Computed properties of Rb2AuCuTe2 (C2/m)

The starting structure is a guess, made by putting other elements into another crystal's structure, and relaxing or resizing it with learned potentials.

Structure relaxed by HSE06 in the program VASP. Also run on that structure: SCAN (GPAW). Relaxed separately: r2SCAN (VASP) and the machine-learned potential PET-OMat-S+D3(BJ).

Computing times, on virtual CPUs of a shared AMD EPYC server
Method | k-points | One run
HSE06 (VASP) | 3×3×3 | not given
r2SCAN (VASP) | 5×5×5 | not given
SCAN (GPAW) | 5×5×5 | 7.3 min on 4 CPUs
mBEEF (VASP) | 5×5×5 | not given
B3LYP (VASP) | 3×3×3 | not given
PET-OMat-S+D3(BJ) | n/a | under 1 s on 1 CPU
One run is the wall time to compute the 6-atom cell from scratch, at fixed geometry with those k-points, plus any analysis of its bands, orbitals and charges, which differs between methods. Semilocal runs correct the energies, forces and stresses of HSE06 (VASP) for a coarse k-mesh, and a single run's time leaves them out.

Spin-orbit coupling is left out of the properties listed below, though the crystal holds Te. The HSE06 k-mesh is coarse, which can put its gap about 0.05 eV off.

Band gap (eV): HSE06 gives 2.28, r2SCAN gives 1.62, SCAN gives 1.58
Formation energy (eV/atom): HSE06 gives −0.759, r2SCAN gives −0.753, PET-OMat-S+D3(BJ) gives −0.536
Volume per atom (Å³): HSE06 gives 40.47, r2SCAN gives 39.29, PET-OMat-S+D3(BJ) gives 37.30
Bulk modulus (GPa): PET-OMat-S+D3(BJ) gives 15
Harmonic-mean electron mass (m_e): r2SCAN gives 0.340
Harmonic-mean hole mass (m_e): r2SCAN gives 0.40
Shear modulus (GPa): PET-OMat-S+D3(BJ) gives 4

In HSE06 the gap is indirect; the conduction edge is mainly Au p and Cu p. Local-orbital LDA in the program SIESTA disagrees on the volume per atom, giving 33.58 Å³.

At 0 K, PBEsol in the program GPAW finds no imaginary vibration at the zone centre.

The crystal is monoclinic (C2/m). Its primitive cell in extended XYZ format, in Å:
6
Lattice="8.1685 -2.7242 0.0519 8.1685 2.7242 0.0519 -0.0454 0 5.4558" pbc="T T T"
Cu 0 0 0
Rb 5.866 0 1.517
Rb 10.426 0 4.042
Te 2.131 0 1.246
Te 14.161 0 4.314
Au -0.023 0 2.728